Relaxed crystal structures

NiPbBi2 (Pnma), relaxed in r2SCAN:
{"group": "Pnma", "cell": {"a": 9.036, "b": 4.053, "c": 11.819}, "sites": [["Ni", "4c", 0.0834, 0.25, 0.5214], ["Bi", "4c", 0.2947, 0.25, 0.9026], ["Pb", "4c", 0.3717, 0.25, 0.6003], ["Bi", "4c", 0.4189, 0.25, 0.1732]]}

NiTlBi2 (Pnma), relaxed in r2SCAN:
{"group": "Pnma", "cell": {"a": 9.406, "b": 4.052, "c": 11.563}, "sites": [["Ni", "4c", 0.0782, 0.25, 0.5207], ["Bi", "4c", 0.3008, 0.25, 0.9077], ["Tl", "4c", 0.3874, 0.25, 0.601], ["Bi", "4c", 0.4118, 0.25, 0.1718]]}

NiPb2Bi2 (P4bm), relaxed in r2SCAN:
{"group": "P4bm", "cell": {"a": 6.61, "c": 6.17}, "sites": [["Ni", "2a", 0, 0, 0.5], ["Bi", "4c", 0.1725, 0.6725, 0.717], ["Pb", "4c", 0.3072, 0.8072, 0.2319]]}

NiCuBi6 (Pmn21), relaxed in r2SCAN:
{"group": "Pmn2_1", "cell": {"a": 4.173, "b": 9.024, "c": 12.014}, "sites": [["Ni", "2a", 0, 0.8284, 0.515], ["Cu", "2a", 0, 0.3295, 0.9792], ["Bi", "2a", 0, 0.0297, 0.904], ["Bi", "2a", 0, 0.5399, 0.6003], ["Bi", "2a", 0, 0.0958, 0.6214], ["Bi", "2a", 0, 0.5924, 0.8587], ["Bi", "2a", 0, 0.1644, 0.1744], ["Bi", "2a", 0, 0.6744, 0.3176]]}

NiPbBi2 (Pnma), relaxed in PBEsol:
{"group": "Pnma", "cell": {"a": 8.838, "b": 4.019, "c": 11.467}, "sites": [["Ni", "4c", 0.0862, 0.25, 0.5212], ["Bi", "4c", 0.2929, 0.25, 0.8972], ["Pb", "4c", 0.3839, 0.25, 0.5998], ["Bi", "4c", 0.4163, 0.25, 0.1787]]}

Ni2Pb3Bi4 (Pmn21), relaxed in r2SCAN:
{"group": "Pmn2_1", "cell": {"a": 4.019, "b": 10.389, "c": 12.395}, "sites": [["Ni", "2a", 0, 0.8112, 0.5186], ["Ni", "2a", 0, 0.3234, 0.9601], ["Pb", "2a", 0, 0.0308, 0.6532], ["Pb", "2a", 0, 0.5563, 0.8424], ["Bi", "2a", 0, 0.5449, 0.56], ["Bi", "2a", 0, 0.6946, 0.3157], ["Bi", "2a", 0, 0.0535, 0.9323], ["Bi", "2a", 0, 0.2276, 0.1642], ["Pb", "2a", 0, 0.7553, 0.0504]]}

Ni2InPb2Bi4 (Pmn21), relaxed in r2SCAN:
{"group": "Pmn2_1", "cell": {"a": 4.018, "b": 10.396, "c": 12.215}, "sites": [["Ni", "2a", 0, 0.8132, 0.5186], ["Ni", "2a", 0, 0.3211, 0.9605], ["Pb", "2a", 0, 0.04, 0.6441], ["Pb", "2a", 0, 0.5569, 0.8491], ["Bi", "2a", 0, 0.5496, 0.5642], ["Bi", "2a", 0, 0.6947, 0.3135], ["Bi", "2a", 0, 0.0549, 0.9258], ["Bi", "2a", 0, 0.2187, 0.1669], ["In", "2a", 0, 0.7513, 0.0466]]}

Ni2TlPb2Bi4 (Pmn21), relaxed in r2SCAN:
{"group": "Pmn2_1", "cell": {"a": 3.996, "b": 10.715, "c": 12.304}, "sites": [["Ni", "2a", 0, 0.8061, 0.5186], ["Ni", "2a", 0, 0.3175, 0.9557], ["Pb", "2a", 0, 0.0243, 0.6417], ["Pb", "2a", 0, 0.5369, 0.8371], ["Bi", "2a", 0, 0.5505, 0.5513], ["Bi", "2a", 0, 0.7079, 0.3094], ["Bi", "2a", 0, 0.0598, 0.9295], ["Bi", "2a", 0, 0.2234, 0.1655], ["Tl", "2a", 0, 0.7495, 0.0337]]}

Ni4TlPb4Bi8 (P21), relaxed in r2SCAN:
{"group": "P2_1", "cell": {"a": 10.293, "b": 12.094, "c": 8.075, "beta": 90.28}, "sites": [["Ni", "2a", 0.8095, 0.5192, 0.8754], ["Ni", "2a", 0.8113, 0.5186, 0.3752], ["Ni", "2a", 0.3209, 0.958, 0.8756], ["Ni", "2a", 0.3225, 0.9635, 0.3762], ["Pb", "2a", 0.0432, 0.6297, 0.8521], ["Pb", "2a", 0.0448, 0.6286, 0.4003], ["Pb", "2a", 0.5503, 0.8396, 0.876], ["Pb", "2a", 0.5626, 0.8622, 0.3781], ["Bi", "2a", 0.5451, 0.5606, 0.8778], ["Bi", "2a", 0.5485, 0.5623, 0.3688], ["Bi", "2a", 0.6938, 0.312, 0.8671], ["Bi", "2a", 0.6971, 0.3115, 0.381], ["Bi", "2a", 0.0582, 0.9215, 0.8745], ["Bi", "2a", 0.0579, 0.9174, 0.3736], ["Bi", "2a", 0.2027, 0.1663, 0.8741], ["Bi", "2a", 0.2157, 0.1704, 0.3748], ["Tl", "2a", 0.7476, 0.0387, 0.8739]]}

Ni4TlPb4Bi8 (Pm), relaxed in r2SCAN:
{"group": "Pm", "cell": {"a": 10.301, "b": 4.035, "c": 12.162, "beta": 89.67}, "sites": [["Ni", "1a", 0.812, 0, 0.519], ["Ni", "1a", 0.3265, 0, 0.9601], ["Pb", "1a", 0.0563, 0, 0.6148], ["Pb", "1a", 0.5552, 0, 0.8469], ["Bi", "1a", 0.5503, 0, 0.5718], ["Bi", "1a", 0.679, 0, 0.3207], ["Bi", "1a", 0.0648, 0, 0.922], ["Bi", "1a", 0.2241, 0, 0.1696], ["Tl", "1a", 0.748, 0, 0.0506], ["Ni", "1b", 0.1952, 0.5, 0.0201], ["Ni", "1b", 0.6784, 0.5, 0.4678], ["Pb", "1b", 0.9718, 0.5, 0.1395], ["Pb", "1b", 0.4305, 0.5, 0.3785], ["Bi", "1b", 0.4552, 0.5, 0.0637], ["Bi", "1b", 0.3013, 0.5, 0.8116], ["Bi", "1b", 0.943, 0.5, 0.4204], ["Bi", "1b", 0.8054, 0.5, 0.6685]]}

Ni4TlPb4Bi8 (P21), relaxed in r2SCAN:
{"group": "P2_1", "cell": {"a": 10.076, "b": 12.055, "c": 8.109, "beta": 90.85}, "sites": [["Ni", "2a", 0.8174, 0.5192, 0.8764], ["Ni", "2a", 0.8198, 0.5182, 0.3751], ["Ni", "2a", 0.3214, 0.9649, 0.8776], ["Ni", "2a", 0.3216, 0.9664, 0.3775], ["Pb", "2a", 0.054, 0.6331, 0.8432], ["Pb", "2a", 0.0607, 0.6259, 0.4147], ["Tl", "2a", 0.5781, 0.8401, 0.8893], ["Pb", "2a", 0.5744, 0.8726, 0.378], ["Bi", "2a", 0.5463, 0.5692, 0.8741], ["Bi", "2a", 0.5482, 0.5677, 0.3655], ["Bi", "2a", 0.6812, 0.3173, 0.8692], ["Bi", "2a", 0.6854, 0.319, 0.3753], ["Bi", "2a", 0.0491, 0.9206, 0.8728], ["Bi", "2a", 0.0587, 0.9112, 0.3712], ["Bi", "2a", 0.1924, 0.1662, 0.872], ["Bi", "2a", 0.219, 0.1703, 0.3767], ["Pb", "2a", 0.7524, 0.0487, 0.8746]]}

RbNi4Pb4Bi8 (P21), relaxed in r2SCAN:
{"group": "P2_1", "cell": {"a": 11.491, "b": 12.416, "c": 7.965, "beta": 92.62}, "sites": [["Ni", "2a", 0.7995, 0.5187, 0.8815], ["Ni", "2a", 0.8002, 0.518, 0.3816], ["Ni", "2a", 0.3011, 0.9432, 0.877], ["Ni", "2a", 0.3014, 0.9436, 0.3771], ["Pb", "2a", -0.0185, 0.6605, 0.8893], ["Pb", "2a", -0.0116, 0.655, 0.3899], ["Pb", "2a", 0.4843, 0.8027, 0.8846], ["Pb", "2a", 0.4899, 0.8071, 0.3856], ["Bi", "2a", 0.5616, 0.5168, 0.8622], ["Bi", "2a", 0.5592, 0.5156, 0.3627], ["Bi", "2a", 0.7421, 0.3011, 0.8734], ["Bi", "2a", 0.7419, 0.3007, 0.3773], ["Bi", "2a", 0.0627, 0.9455, 0.858], ["Bi", "2a", 0.0607, 0.9467, 0.3578], ["Bi", "2a", 0.2442, 0.1604, 0.8683], ["Bi", "2a", 0.2438, 0.1612, 0.3735], ["Rb", "2a", 0.7534, -0.0216, 1.0168]]}

Ni4TlPb4Bi8 (Pm), relaxed in r2SCAN:
{"group": "Pm", "cell": {"a": 9.032, "b": 4.021, "c": 13.785, "beta": 102.79}, "sites": [["Ni", "1a", 0, 0, 0], ["Ni", "1a", 0.3596, 0, 0.592], ["Ni", "1b", 0.1768, 0.5, 0.0407], ["Ni", "1b", 0.5119, 0.5, 0.5551], ["Tl", "1a", 0.7409, 0, 0.2761], ["Pb", "1a", 0.093, 0, 0.6568], ["Pb", "1a", 0.6899, 0, 0.9343], ["Pb", "1b", 0.4857, 0.5, 0.1055], ["Pb", "1b", 0.7798, 0.5, 0.4901], ["Bi", "1a", 0.2244, 0, 0.1755], ["Bi", "1a", 0.2658, 0, 0.9357], ["Bi", "1a", 0.4704, 0, 0.4214], ["Bi", "1a", 0.6713, 0, 0.6596], ["Bi", "1b", 0.2004, 0.5, 0.4858], ["Bi", "1b", 0.4033, 0.5, 0.7254], ["Bi", "1b", 0.9108, 0.5, 0.1052], ["Bi", "1b", 0.955, 0.5, 0.8665]]}
